Relaxed point defects in SiIn3Li3Se4Te4 (P-4)

Each is one defect in a periodic cell, named by the atoms that it adds and removes. Nearby atoms may have rearranged, and its site needn't be the most stable one. Unless it was free, the lattice is the bulk crystal's, which may come from another functional.

Si in place of one Te atom (In12Li12Se16Si5Te15, charge -2), relaxed in r2SCAN+rVV10:
60
Lattice="-12.6106 0 0 0 -12.6106 0 -6.3053 -6.3053 11.1143" pbc="T T T"
Si -9.473 -3.139 0.009
Si -3.149 -9.45 0.062
Se -7.949 -8.055 0.933
Se -4.692 -10.867 1.017
Se -11.002 -10.823 0.977
Se -4.658 -4.56 0.995
Se -10.957 -4.549 1.015
Se -1.664 -1.767 0.985
Se -7.96 -1.743 1.015
Se -1.659 -8.104 1.088
Li -9.513 -12.576 2.067
Li -3.136 -12.596 2.109
Li -9.544 -6.401 2.115
Li -3.092 -6.281 2.122
In -6.354 -9.446 2.478
In -12.661 -3.199 2.513
In -6.308 -3.166 2.495
In -12.324 -9.188 2.748
Te -14.267 -11.059 3.842
Te -10.945 -14.117 3.927
Si -10.593 -7.815 3.934
Te -4.635 -7.809 3.935
Te -8.028 -4.825 3.897
Te -4.594 -14.136 3.951
Te -8.044 -11.09 3.963
Te -14.272 -4.844 4.015
In -12.281 -6.557 5.286
In -12.669 -12.563 5.489
In -6.331 -12.615 5.524
Li -15.722 -9.488 5.548
In -6.346 -6.314 5.546
Li -9.503 -9.396 5.582
Li -15.748 -3.188 5.596
Li -9.493 -3.177 5.587
Te -14.093 -7.939 7.104
Te -14.095 -14.274 7.185
Te -7.812 -14.297 7.198
Te -11.142 -10.919 7.161
Te -4.833 -10.915 7.17
Te -7.802 -7.98 7.237
Te -11.19 -4.626 7.162
Te -4.87 -4.609 7.193
In -15.775 -12.6 8.618
In -9.53 -12.628 8.623
In -15.754 -6.324 8.565
In -9.507 -6.247 8.598
Li -12.678 -9.417 8.939
Li -12.599 -15.783 9.005
Li -6.302 -9.46 9.045
Li -6.34 -15.776 9.091
Se -14.381 -17.262 10.059
Se -17.165 -14.253 10.095
Se -10.882 -14.285 10.139
Se -8.087 -10.971 10.087
Se -14.375 -10.942 10.111
Se -10.878 -7.97 10.077
Se -17.164 -7.936 10.117
Se -8.091 -17.288 10.159
Si -15.783 -15.789 11.103
Si -9.476 -9.459 11.089

Si in place of one Li atom (In12Li11Se16Si5Te16, charge +3), relaxed in r2SCAN+rVV10:
60
Lattice="-12.6106 0 0 0 -12.6106 0 -6.3053 -6.3053 11.1143" pbc="T T T"
Si -3.155 -3.154 0.064
Se -10.953 -10.87 0.929
Se -7.953 -8.055 0.93
Se -7.942 -1.715 0.949
Se -4.718 -10.842 0.971
Se -1.6 -8.087 0.956
Se -10.976 -4.562 0.96
Se -4.673 -4.536 1.045
Se -1.635 -1.76 1.029
Li -9.572 -12.681 1.983
Li -3.195 -12.618 2.021
Li -9.36 -6.256 1.95
Li -3.126 -6.319 2.012
In -12.644 -9.592 2.406
In -6.279 -9.334 2.423
In -12.598 -3.184 2.484
In -6.337 -3.106 2.476
Te -10.856 -14.15 3.903
Te -4.67 -14.025 3.93
Te -14.354 -11.121 3.912
Te -4.559 -7.811 3.921
Te -14.273 -4.883 3.917
Te -8.069 -4.784 3.872
Te -8.065 -11.006 4.052
Te -10.865 -7.922 4.054
In -12.619 -12.661 5.394
In -6.297 -6.248 5.378
Li -15.766 -15.758 5.597
Li -9.441 -15.771 5.575
Li -15.754 -9.467 5.573
Si -9.453 -9.456 5.556
In -6.25 -12.629 5.718
In -12.681 -6.275 5.7
Te -11.002 -10.853 7.054
Te -7.924 -8.048 7.057
Te -7.772 -14.362 7.22
Te -14.005 -14.231 7.207
Te -4.794 -10.858 7.23
Te -14.117 -8.05 7.225
Te -4.924 -4.672 7.194
Te -11.136 -4.555 7.2
In -15.728 -12.582 8.627
In -15.815 -6.332 8.607
In -9.322 -12.648 8.688
In -9.608 -6.278 8.678
Li -6.303 -15.819 9.133
Li -12.61 -15.73 9.105
Li -12.662 -9.365 9.139
Li -6.254 -9.575 9.152
Se -14.384 -17.282 10.046
Se -8.096 -17.337 10.141
Se -17.15 -14.242 10.075
Se -10.84 -14.208 10.14
Se -17.196 -7.939 10.143
Se -14.344 -10.973 10.159
Se -8.053 -10.97 10.19
Se -10.872 -7.963 10.175
Si -15.759 -15.765 11.037
Si -9.466 -15.773 11.107
Si -15.767 -9.448 11.106

Si in place of one In atom (In11Li12Se16Si5Te16, charge +1), relaxed in r2SCAN+rVV10:
60
Lattice="-12.6106 0 0 0 -12.6106 0 -6.3053 -6.3053 11.1143" pbc="T T T"
Si -3.077 -9.554 0.002
Si -9.57 -9.354 0.017
Se -4.69 -10.872 0.922
Se -7.982 -8.011 0.949
Se -4.652 -4.556 0.939
Se -7.95 -1.788 0.941
Se -10.972 -4.582 1.004
Se -1.626 -1.759 0.991
Se -11.145 -10.684 1.159
Se -1.498 -8.241 1.161
Li -9.489 -12.615 1.936
Li -3.244 -12.684 1.96
Li -3.14 -6.334 1.988
Li -9.479 -6.307 2.107
In -6.332 -9.448 2.442
In -6.304 -3.177 2.447
Si -12.641 -9.479 2.479
In -12.605 -3.162 2.485
Te -14.127 -11.068 3.77
Te -8.033 -11.137 3.832
Te -11.16 -7.914 3.812
Te -10.863 -14.122 3.885
Te -4.6 -14.124 3.904
Te -4.603 -7.812 3.859
Te -14.363 -4.805 3.885
Te -8.014 -4.817 3.923
In -12.509 -12.627 5.544
In -6.322 -12.606 5.474
Li -15.706 -9.45 5.468
Li -9.508 -9.497 5.465
In -6.293 -6.325 5.501
Li -15.732 -15.742 5.567
In -12.749 -6.303 5.566
Li -9.494 -3.186 5.571
Te -7.803 -14.292 7.128
Te -4.795 -10.912 7.067
Te -7.831 -8.019 7.089
Te -4.809 -4.632 7.141
Te -14.036 -14.304 7.193
Te -11.116 -10.891 7.211
Te -14.133 -8.027 7.236
Te -11.199 -4.63 7.189
In -15.785 -12.613 8.536
In -9.393 -12.578 8.592
In -15.847 -6.345 8.633
In -9.468 -6.321 8.553
Li -6.318 -15.781 8.921
Li -6.308 -9.469 8.934
Li -12.616 -9.464 9.119
Li -12.609 -15.792 9.291
Se -17.248 -14.22 10.046
Se -8.009 -17.324 10.066
Se -14.411 -10.99 10.069
Se -7.999 -10.979 10.125
Se -10.816 -7.947 10.106
Se -10.686 -14.217 10.224
Se -17.227 -7.971 10.152
Se -14.56 -17.312 10.271
Si -15.79 -9.491 11.095
Si -9.42 -9.464 11.092

In in place of one Se atom (In13Li12Se15Si4Te16, charge +1), relaxed in r2SCAN+rVV10:
60
Lattice="-12.6106 0 0 0 -12.6106 0 -6.3053 -6.3053 11.1143" pbc="T T T"
Si -9.134 -9.412 0.057
Se -7.612 -7.862 0.765
Se -7.827 -1.838 0.804
Se -4.617 -10.862 0.946
Se -4.63 -4.611 0.92
Se -1.648 -1.75 0.923
Se -1.6 -8.142 1.047
Se -10.959 -4.515 0.986
Li -9.462 -6.42 1.884
Li -3.188 -12.663 2.032
In -10.478 -10.504 1.98
Li -3.098 -6.324 2.053
In -6.168 -9.317 2.372
In -6.337 -3.31 2.393
In -12.646 -3.143 2.431
Li -8.87 -13.184 2.587
In -12.99 -9.674 2.77
Te -4.747 -14.124 3.811
Te -8.035 -10.896 3.838
Te -11.081 -7.763 3.822
Te -8.08 -4.89 3.844
Te -11.05 -14.014 3.899
Te -14.344 -4.753 3.906
Te -4.545 -7.764 3.973
Te -14.692 -11.256 4.189
Li -9.528 -3.155 5.426
Li -3.221 -15.7 5.508
In -6.352 -12.635 5.514
Li -9.604 -9.303 5.549
In -6.33 -6.272 5.52
In -12.641 -6.196 5.567
In -12.742 -12.613 5.651
Li -3.276 -9.397 5.751
Te -7.874 -14.321 7.08
Te -7.802 -8.002 7.136
Te -14.151 -14.391 7.24
Te -4.963 -10.95 7.242
Te -11.174 -10.891 7.164
Te -14.067 -7.956 7.185
Te -11.09 -4.563 7.179
Te -4.841 -4.575 7.153
In -15.896 -12.708 8.604
In -9.454 -12.574 8.553
In -15.755 -6.252 8.573
In -9.43 -6.293 8.585
Li -6.316 -15.692 8.97
Li -12.566 -15.76 9.075
Li -12.639 -9.457 9.077
Li -6.366 -9.36 9.084
Se -14.481 -10.977 9.983
Se -14.249 -17.356 10.104
Se -7.985 -17.283 10.078
Se -10.76 -14.264 10.066
Se -8.044 -10.977 10.077
Se -17.175 -7.861 10.106
Se -10.84 -7.946 10.069
Se -17.09 -14.397 10.254
Si -15.805 -9.443 11.028
Si -9.395 -15.785 11.071
Si -9.458 -9.47 11.054

In in place of one Se atom (In13Li12Se15Si4Te16, charge +3), loosely relaxed in r2SCAN+rVV10:
60
Lattice="-12.6106 0 0 0 -12.6106 0 -6.3053 -6.3053 11.1143" pbc="T T T"
Si -3.147 -3.055 0.011
Si -9.597 -2.986 0.097
In -12.536 -12.197 0.632
Se -7.43 -7.646 0.651
Se -4.505 -10.926 0.896
Se -4.71 -4.436 0.923
Se -8.022 -1.643 1.033
Se -1.46 -8.279 1.055
Se -11.051 -4.407 1.087
Se -1.71 -1.685 1.309
Li -9.598 -6.552 1.68
Li -3.003 -6.225 1.81
Li -9.415 -12.498 2.158
In -6.116 -9.302 2.254
Li -3.35 -12.664 2.38
In -6.46 -3.213 2.494
In -12.792 -9.93 2.658
In -12.604 -3.147 2.755
Te -7.933 -10.863 3.695
Te -10.981 -8.102 3.746
Te -4.448 -7.696 3.769
Te -8.149 -4.977 3.797
Te -4.755 -14.25 4.011
Te -14.331 -4.883 3.98
Te -10.928 -13.992 4.087
Te -14.514 -11.307 4.359
In -6.401 -12.484 5.379
In -6.272 -6.321 5.36
Li -9.499 -9.534 5.535
In -12.589 -6.502 5.461
Li -9.386 -3.201 5.549
Li -15.735 -15.795 5.644
Li -15.776 -9.24 5.634
In -12.562 -12.636 5.893
Te -4.991 -10.715 7.043
Te -7.722 -8.067 7.015
Te -7.785 -14.157 7.108
Te -11.169 -4.674 7.082
Te -4.886 -4.602 7.116
Te -14.031 -8.009 7.333
Te -11.137 -10.825 7.394
Te -14.292 -14.307 7.626
In -9.376 -6.365 8.345
In -15.723 -6.166 8.508
In -16.103 -12.338 8.604
In -9.362 -12.523 8.674
Li -6.176 -15.507 8.882
Li -6.383 -9.391 9.031
Li -12.552 -9.422 9.368
Li -12.11 -16.731 9.656
Se -7.882 -17.269 9.808
Se -10.657 -14.431 9.965
Se -14.609 -10.75 10.059
Se -10.718 -7.807 10.08
Se -17.291 -7.726 10.106
Si -14.898 -15.063 10.173
Se -17.014 -14.205 10.291
Se -7.999 -10.916 10.291
Se -14.567 -17.285 10.431
Si -9.264 -15.834 11.04

In in place of one Se atom (In13Li12Se15Si4Te16, charge -1), relaxed in r2SCAN+rVV10:
60
Lattice="-12.6106 0 0 0 -12.6106 0 -6.3053 -6.3053 11.1143" pbc="T T T"
Si -9.453 -3.038 0.016
Si -9.298 -9.494 0.148
Se -7.729 -7.922 0.84
Se -4.658 -10.807 0.932
Se -1.788 -7.981 0.979
Se -4.619 -4.601 0.975
Se -10.941 -4.452 1.015
Se -7.886 -1.701 1.028
Se -1.649 -1.746 0.997
In -10.455 -11.54 1.498
In -12.699 -9.829 1.974
Li -9.506 -6.434 1.962
Li -3.201 -12.595 2.067
Li -3.195 -6.315 2.21
In -6.248 -9.346 2.409
In -12.666 -3.17 2.517
In -6.288 -3.224 2.451
Li -9.017 -13.32 2.965
Te -11.048 -7.972 3.67
Te -4.65 -14.103 3.894
Te -14.528 -11.036 3.92
Te -7.963 -10.997 3.918
Te -8.059 -4.845 3.861
Te -4.614 -7.793 4.031
Te -14.337 -4.831 3.971
Te -11.139 -14.28 4.269
In -12.528 -6.442 5.396
In -6.235 -12.489 5.547
Li -9.533 -9.325 5.469
Li -3.179 -15.721 5.571
In -12.854 -12.454 5.55
In -6.362 -6.266 5.561
Li -15.798 -9.461 5.659
Li -9.39 -3.253 5.652
Te -7.759 -14.222 7.121
Te -11.146 -10.858 7.095
Te -11.129 -4.707 7.102
Te -14.239 -14.183 7.222
Te -14.067 -7.994 7.151
Te -7.837 -7.976 7.19
Te -4.854 -4.58 7.186
Te -4.86 -10.839 7.294
In -9.488 -12.559 8.53
In -15.654 -6.214 8.545
In -9.488 -6.285 8.644
Li -12.613 -15.711 8.768
In -15.904 -12.599 8.773
Li -6.285 -15.627 9.02
Li -12.581 -9.445 8.991
Li -6.332 -9.309 9.084
Se -14.231 -17.181 9.93
Se -10.904 -14.262 9.908
Se -8.07 -10.919 10.034
Se -8.064 -17.187 10.06
Se -14.405 -10.858 10.105
Se -17.116 -7.8 10.105
Se -10.872 -7.935 10.162
Se -17.137 -14.296 10.322
Si -9.503 -15.672 11.029
Si -9.454 -9.46 11.101

In in place of one Se atom (In13Li12Se15Si4Te16, charge -3), loosely relaxed in r2SCAN+rVV10:
60
Lattice="-12.6106 0 0 0 -12.6106 0 -6.3053 -6.3053 11.1143" pbc="T T T"
Si -3.172 -9.321 0.059
In -11.781 -11.655 0.241
Si -9.299 -10.117 0.443
Se -7.87 -8.229 0.847
Se -10.832 -4.673 0.759
Se -1.61 -1.662 0.898
Se -4.595 -10.827 1.023
Se -4.599 -4.452 1.097
Se -1.731 -8.04 1.179
Se -8.106 -1.699 1.213
Li -9.402 -6.505 1.976
Li -9.503 -12.31 2.134
Li -3.099 -12.579 2.201
Li -3.099 -6.197 2.177
In -12.404 -3.108 2.263
In -12.524 -9.848 2.37
In -6.241 -9.374 2.48
In -6.346 -3.093 2.533
Te -10.927 -7.859 3.817
Te -14.175 -4.623 3.836
Te -11.04 -13.922 3.892
Te -7.945 -11.032 3.95
Te -8.054 -4.835 3.898
Te -4.629 -14.085 3.969
Te -4.59 -7.712 3.956
Te -14.546 -11.056 4.123
Li -9.518 -15.645 5.442
In -12.497 -6.234 5.372
Li -9.464 -9.375 5.529
Li -15.648 -15.665 5.591
In -6.222 -12.456 5.609
In -6.334 -6.278 5.555
In -12.898 -12.642 5.654
Li -3.311 -9.412 5.681
Te -14.029 -7.935 6.96
Te -7.82 -14.225 7.106
Te -11.118 -10.931 7.077
Te -4.726 -4.635 7.111
Te -11.158 -4.51 7.131
Te -7.832 -7.926 7.24
Te -4.831 -10.878 7.31
Te -14.31 -14.186 7.407
In -15.588 -6.306 8.55
In -9.513 -12.584 8.595
In -9.543 -6.213 8.602
Li -6.304 -15.773 8.789
Li -12.517 -9.287 8.778
Li -12.738 -15.668 9.015
Li -6.341 -9.448 9.004
In -16.077 -12.693 9.382
Se -16.946 -8.13 9.878
Se -8.124 -17.086 9.982
Se -14.096 -17.501 10.057
Se -10.912 -14.203 10.1
Se -8.12 -10.904 10.085
Se -13.995 -10.794 10.067
Se -10.917 -7.869 10.129
Se -17.28 -15.183 10.558
Si -15.524 -9.51 11.025
Si -9.48 -9.37 11.101

In in place of one Se atom (In13Li12Se15Si4Te16, charge +2, atomic moments summing to 0.6 μB), loosely relaxed in r2SCAN+rVV10:
60
Lattice="-12.6106 0 0 0 -12.6106 0 -6.3053 -6.3053 11.1143" pbc="T T T"
Si -9.542 -3.051 0.043
Si -3.209 -3.103 0.011
In -12.409 -12.212 0.602
Se -7.473 -7.701 0.701
Se -4.511 -10.898 0.926
Se -4.782 -4.484 0.909
Se -11.04 -4.432 1.046
Se -8.023 -1.676 1.033
Se -1.524 -8.178 1.1
Se -1.739 -1.725 1.204
Li -9.589 -6.523 1.715
Li -3.043 -6.194 1.859
Li -9.441 -12.507 2.124
Li -3.282 -12.653 2.333
In -6.138 -9.332 2.31
In -12.565 -9.848 2.546
In -6.433 -3.194 2.52
In -12.628 -3.131 2.664
Te -7.971 -10.889 3.73
Te -10.92 -7.909 3.803
Te -4.474 -7.712 3.821
Te -8.126 -4.947 3.832
Te -4.712 -14.201 3.996
Te -14.343 -4.817 3.991
Te -10.938 -14.024 4.058
Te -14.457 -11.249 4.239
In -6.4 -12.498 5.397
In -6.284 -6.322 5.413
Li -9.498 -9.451 5.529
In -12.562 -6.398 5.464
Li -15.764 -9.311 5.628
Li -9.416 -3.201 5.564
Li -15.746 -15.756 5.674
In -12.6 -12.609 5.796
Te -7.785 -14.188 7.106
Te -5.007 -10.735 7.073
Te -7.742 -8.035 7.096
Te -4.869 -4.61 7.148
Te -11.189 -4.613 7.159
Te -11.129 -10.853 7.323
Te -13.994 -8.003 7.258
Te -14.268 -14.315 7.649
In -9.401 -6.319 8.425
In -15.692 -6.218 8.486
In -9.406 -12.567 8.649
In -16.086 -12.356 8.611
Li -6.193 -15.523 8.91
Li -6.409 -9.449 9.072
Li -12.569 -9.452 9.275
Li -12.126 -16.732 9.718
Se -7.923 -17.207 9.868
Se -10.722 -14.405 9.986
Se -17.18 -7.886 9.965
Se -14.528 -10.86 10.09
Se -10.777 -7.838 10.077
Si -14.92 -15.095 10.189
Se -17.029 -14.221 10.297
Se -8.069 -10.964 10.273
Se -14.584 -17.321 10.438
Si -9.287 -15.758 11.084

In in place of one Se atom (In13Li12Se15Si4Te16, charge -4, atomic moments summing to 0.6 μB), loosely relaxed in r2SCAN+rVV10:
60
Lattice="-12.6106 0 0 0 -12.6106 0 -6.3053 -6.3053 11.1143" pbc="T T T"
Si -3.181 -3.002 0.007
Si -3.17 -9.342 0.062
In -11.796 -11.695 0.259
Si -9.293 -10.139 0.439
Se -10.721 -4.707 0.747
Se -7.864 -8.262 0.863
Se -1.645 -1.633 0.944
Se -4.6 -10.831 1.032
Se -4.623 -4.408 1.084
Se -8.032 -1.712 1.138
Se -1.707 -8.085 1.179
Li -9.369 -6.517 1.973
Li -3.125 -6.212 2.02
Li -9.444 -12.341 2.05
Li -3.113 -12.568 2.221
In -12.449 -9.873 2.401
In -12.416 -3.2 2.411
In -6.243 -9.39 2.547
In -6.342 -3.073 2.56
Te -10.942 -7.805 3.837
Te -10.898 -13.806 3.88
Te -8.006 -11.056 3.941
Te -4.564 -7.645 3.911
Te -8.055 -4.809 3.919
Te -14.428 -4.746 3.904
Te -4.648 -14.059 4.013
Te -14.523 -11.043 4.124
In -12.616 -6.23 5.358
Li -9.529 -15.6 5.459
Li -9.481 -9.363 5.528
Li -15.713 -15.697 5.636
In -12.803 -12.63 5.584
In -6.266 -12.424 5.621
Li -3.334 -9.387 5.635
In -6.314 -6.259 5.551
Te -14.04 -7.988 6.982
Te -11.111 -10.903 7.104
Te -11.193 -4.519 7.093
Te -7.818 -14.214 7.15
Te -7.815 -7.933 7.223
Te -4.774 -4.639 7.197
Te -14.231 -14.191 7.298
Te -4.848 -10.837 7.278
In -9.509 -12.555 8.623
In -15.591 -6.338 8.551
In -9.558 -6.218 8.553
Li -6.32 -15.733 8.846
Li -12.507 -9.284 8.787
Li -12.721 -15.636 8.981
Li -6.327 -9.448 9.036
In -16.056 -12.748 9.324
Se -8.145 -17.093 9.947
Se -16.921 -8.146 9.91
Se -14.102 -17.472 10.007
Se -13.962 -10.836 9.991
Se -10.906 -14.192 10.125
Se -8.129 -10.876 10.127
Se -10.933 -7.845 10.097
Se -17.302 -15.202 10.623
Si -15.474 -9.569 11

In in place of one Te atom (In13Li12Se16Si4Te15, charge +1), relaxed in r2SCAN+rVV10:
60
Lattice="-12.6106 0 0 0 -12.6106 0 -6.3053 -6.3053 11.1143" pbc="T T T"
Si -9.463 -2.994 0.016
Si -9.498 -9.285 0.29
Se -1.643 -1.811 0.776
Se -1.77 -7.979 0.857
Se -10.966 -4.458 0.937
Se -4.723 -4.539 0.881
Se -4.703 -10.884 1.008
Se -7.935 -1.668 1.065
Se -7.928 -8.007 1.377
Li -8.76 -5.667 1.377
Se -10.924 -10.301 1.766
Li -3.027 -12.579 1.922
Li -9.59 -12.52 1.951
Li -3.24 -6.253 2.021
In -12.684 -3.135 2.43
In -6.24 -3.096 2.476
In -6.14 -9.51 2.672
In -12.95 -8.841 2.96
Te -11 -14.059 3.845
Te -14.369 -4.794 3.847
Te -4.471 -14.105 3.893
Te -14.461 -11.035 3.92
Te -7.956 -4.781 3.894
Te -7.891 -11.207 4.039
Te -4.489 -7.765 4.028
In -9.593 -8.45 4.069
In -12.734 -6.775 5.056
In -12.706 -12.549 5.433
Li -9.575 -3.178 5.461
Li -15.676 -15.753 5.591
In -6.192 -12.791 5.627
In -6.185 -6.164 5.559
Li -15.872 -9.535 5.756
Li -8.388 -10.38 6.745
Te -11.257 -4.946 6.746
Te -11.126 -10.868 7.003
Te -7.883 -14.398 7.168
Te -14.08 -14.224 7.215
Te -14.196 -7.937 7.214
Te -4.953 -10.973 7.348
Te -7.597 -7.858 7.262
Te -4.822 -4.416 7.254
In -9.708 -12.761 8.517
In -9.564 -6.304 8.465
In -15.747 -6.122 8.642
In -15.769 -12.603 8.692
Li -12.663 -16.066 8.807
Li -12.599 -9.46 8.897
Li -6.397 -15.632 9.198
Li -6.302 -9.33 9.352
Se -8.24 -10.952 9.792
Se -8.188 -17.279 10.03
Se -11.058 -14.415 9.995
Se -10.941 -7.913 10.023
Se -14.383 -10.858 10.132
Se -17.134 -7.733 10.2
Se -17.163 -14.146 10.307
Se -14.492 -17.186 10.405
Si -9.546 -9.464 10.948
Si -9.554 -15.78 11.066

In in place of one Te atom (In13Li12Se16Si4Te15, charge +3), loosely relaxed in r2SCAN+rVV10:
60
Lattice="-12.6106 0 0 0 -12.6106 0 -6.3053 -6.3053 11.1143" pbc="T T T"
Si -9.528 -9.352 0.075
Si -3.154 -3.211 0.094
Se -4.726 -10.758 0.866
Se -1.765 -7.949 0.937
Se -10.953 -4.57 0.944
Se -7.914 -1.824 0.954
Se -4.695 -4.597 1.059
Se -1.641 -1.837 1.103
Se -8.023 -8.034 1.23
Li -8.609 -5.617 1.231
In -13.382 -10.248 1.607
Li -9.539 -12.642 1.731
Se -10.818 -10.39 1.698
Li -3.511 -12.839 1.849
Li -3.254 -6.322 2.203
In -12.477 -3.139 2.52
In -6.188 -9.47 2.577
In -6.372 -3.223 2.566
In -9.853 -8.144 3.578
Te -14.562 -11.319 3.82
Te -7.994 -11.154 3.845
Te -4.694 -14.162 3.945
Te -10.824 -14.021 3.874
Te -8.113 -4.951 3.916
Te -14.102 -4.948 3.891
Te -4.574 -7.808 4.05
In -12.66 -12.632 5.432
Li -3.082 -3.214 5.418
Li -9.433 -3.122 5.483
In -6.306 -12.598 5.57
Li -15.632 -9.459 5.584
In -6.313 -6.28 5.589
Li -9.036 -9.877 6.031
In -12.811 -5.969 6.032
Te -14.069 -14.382 7.125
Te -11.318 -10.804 7.099
Te -4.819 -4.509 7.124
Te -7.907 -14.208 7.162
Te -4.789 -10.91 7.169
Te -10.899 -4.589 7.332
Te -14.09 -7.954 7.382
Te -7.608 -8.013 7.358
In -15.799 -12.723 8.511
In -9.641 -12.512 8.529
In -15.913 -6.234 8.658
In -9.366 -6.452 8.762
Li -6.333 -15.62 8.889
Li -12.683 -15.885 9.082
Li -6.195 -9.614 9.236
Li -12.55 -9.423 9.262
Se -11.069 -14.157 9.99
Se -14.463 -10.929 9.967
Se -8.064 -17.099 10.149
Se -8.163 -10.997 10.075
Se -17.236 -14.216 10.171
Se -17.247 -7.833 10.239
Se -14.52 -17.272 10.289
Se -10.834 -7.882 10.343
Si -9.624 -15.541 11.017
Si -15.813 -9.413 11.066

In in place of one Te atom (In13Li12Se16Si4Te15, charge -1), relaxed in r2SCAN+rVV10:
60
Lattice="-12.6106 0 0 0 -12.6106 0 -6.3053 -6.3053 11.1143" pbc="T T T"
Si -9.636 -9.515 0
Si -3.322 -9.418 0.061
Se -11.251 -10.953 0.633
Se -11.004 -4.436 0.891
Se -1.696 -1.726 0.859
Se -1.786 -8.063 1.005
Se -4.7 -4.531 1.007
Se -4.833 -10.827 1.069
Se -7.962 -1.695 1.061
Li -8.885 -5.818 1.35
Se -8.503 -8.284 1.624
Li -9.658 -12.543 1.936
Li -3.179 -12.568 2.024
Li -3.168 -6.26 2.128
In -12.724 -3.11 2.436
In -12.489 -9.295 2.513
In -6.308 -3.126 2.541
In -6.392 -9.53 2.7
Te -14.403 -11.031 3.844
Te -10.986 -14.073 3.857
Te -14.262 -4.818 3.919
Te -8.064 -4.821 3.911
Te -4.501 -14.185 3.951
Te -4.681 -7.783 4.002
Te -7.976 -11.372 4.061
In -10.272 -8.542 4.142
In -12.111 -6.439 5.022
In -12.713 -12.527 5.408
Li -9.46 -15.679 5.575
Li -15.718 -9.421 5.634
In -6.33 -6.233 5.62
Li -15.684 -3.219 5.584
In -6.202 -12.791 5.66
Li -8.889 -9.841 6.088
Te -13.934 -7.827 6.983
Te -14.104 -14.224 7.148
Te -11.136 -10.962 7.122
Te -11.18 -4.561 7.068
Te -4.863 -10.882 7.226
Te -4.82 -4.518 7.229
Te -7.749 -14.406 7.346
Te -7.658 -7.87 7.438
In -15.564 -6.19 8.478
In -9.58 -12.719 8.618
In -15.756 -12.558 8.6
In -9.636 -6.247 8.563
Li -12.685 -9.43 8.84
Li -12.605 -15.749 8.872
Li -6.236 -9.5 9.297
Li -6.269 -15.972 9.396
Se -8.187 -10.972 10.031
Se -10.98 -7.973 10.049
Se -17.007 -7.866 9.958
Se -14.335 -17.113 10.145
Se -17.164 -14.166 10.123
Se -8.302 -17.299 10.196
Se -11.056 -14.24 10.158
Se -14.328 -10.951 10.168
Si -9.547 -9.446 11.044
Si -15.738 -9.353 11.081

In in place of one Te atom (In13Li12Se16Si4Te15, charge -3), relaxed in r2SCAN+rVV10:
60
Lattice="-12.6106 0 0 0 -12.6106 0 -6.3053 -6.3053 11.1143" pbc="T T T"
Si -3.123 -9.377 0.038
Si -3.229 -3.13 0.037
Si -9.467 -3.077 0.111
Se -10.971 -10.834 0.905
Se -7.903 -8.197 0.875
Se -1.648 -1.72 0.947
Se -4.618 -10.833 1.001
Se -11.1 -4.475 0.957
Se -1.679 -7.986 1.056
Se -4.669 -4.434 1.126
Se -7.959 -1.857 1.207
Li -9.642 -6.472 1.47
Li -9.533 -12.667 1.989
Li -2.82 -12.299 2.109
Li -3.152 -6.19 2.08
In -6.306 -9.508 2.501
In -12.039 -8.804 2.452
In -12.732 -3.135 2.545
In -6.31 -3.323 3.182
Te -13.95 -10.672 3.789
Te -10.977 -14.091 3.948
Te -4.159 -13.87 3.901
Te -7.906 -11.268 3.928
Te -4.74 -7.722 3.924
Te -8.824 -5.46 3.941
Te -14.277 -4.837 4.047
In -10.164 -8.02 4.515
In -6.624 -6.278 5.435
In -6.048 -12.701 5.468
In -12.658 -12.431 5.455
Li -3.134 -9.429 5.477
In -12.348 -6.478 5.455
Li -9.566 -3.292 5.543
Li -15.711 -15.698 5.588
Li -8.92 -9.881 6.003
Te -4.961 -4.604 7.022
Te -7.778 -14.298 7.063
Te -14.05 -14.158 7.186
Te -11.106 -10.889 7.222
Te -4.849 -10.831 7.194
Te -14.17 -7.978 7.158
Te -11.247 -4.527 7.321
Te -7.692 -7.928 7.451
In -15.921 -6.353 8.479
In -9.438 -12.63 8.594
In -15.76 -12.511 8.595
In -9.555 -6.221 8.662
Li -6.33 -15.745 8.976
Li -12.644 -15.624 9.104
Li -12.713 -9.4 9.066
Li -6.238 -9.506 9.218
Se -14.411 -17.278 9.833
Se -8.065 -17.22 10.145
Se -17.123 -14.24 10.073
Se -10.845 -14.198 10.128
Se -8.114 -10.929 10.088
Se -10.917 -7.915 10.134
Se -14.415 -10.96 10.219
Se -17.189 -7.9 10.193
Si -15.747 -15.875 10.981

In in place of one Te atom (In13Li12Se16Si4Te15, charge +2, atomic moments summing to 0.6 μB), relaxed in r2SCAN+rVV10:
60
Lattice="-12.6106 0 0 0 -12.6106 0 -6.3053 -6.3053 11.1143" pbc="T T T"
Si -9.665 -9.341 0.311
Se -1.594 -1.816 0.762
Se -1.771 -7.984 0.896
Se -10.873 -4.452 0.936
Se -4.682 -4.512 0.887
Se -4.778 -10.834 0.996
Se -7.89 -1.61 0.964
Li -8.613 -5.68 1.301
Se -11.204 -10.595 1.419
Li -2.94 -12.455 1.812
Se -8.386 -8.115 1.808
Li -9.556 -12.53 1.972
Li -3.257 -6.278 2.02
In -12.624 -3.161 2.397
In -6.197 -2.996 2.418
In -6.243 -9.472 2.658
In -12.822 -8.995 2.864
Te -11.004 -14.055 3.841
Te -4.422 -14.018 3.844
Te -14.281 -4.886 3.793
Te -7.918 -4.684 3.819
Te -14.467 -10.984 3.982
Te -4.525 -7.777 3.998
Te -7.946 -11.215 4.064
In -9.782 -8.816 4.613
In -12.632 -6.748 5.134
In -12.707 -12.557 5.438
Li -9.538 -3.143 5.43
In -6.177 -6.098 5.46
Li -15.664 -3.169 5.533
In -6.17 -12.813 5.62
Li -3.289 -9.472 5.779
Te -11.267 -4.831 6.779
Te -7.889 -7.815 6.934
Te -11.042 -10.88 6.969
Li -8.009 -10.561 7.134
Te -7.833 -14.437 7.174
Te -14.121 -14.195 7.205
Te -14.143 -7.941 7.213
Te -4.82 -4.454 7.245
Te -4.993 -10.929 7.334
In -9.634 -12.787 8.515
In -9.627 -6.228 8.496
In -15.818 -12.591 8.704
In -15.671 -6.076 8.651
Li -12.698 -15.961 8.833
Li -12.543 -9.492 8.863
Li -6.37 -15.697 9.23
Li -6.383 -9.192 9.316
Se -8.176 -10.965 9.814
Se -11.049 -14.353 10.012
Se -10.919 -7.928 10.009
Se -8.211 -17.296 10.092
Se -14.355 -10.863 10.076
Se -17.089 -7.733 10.124
Se -17.227 -14.121 10.305
Se -14.482 -17.079 10.425
Si -9.505 -9.458 10.94
Si -9.577 -15.752 11.092
Si -15.725 -9.288 11.087
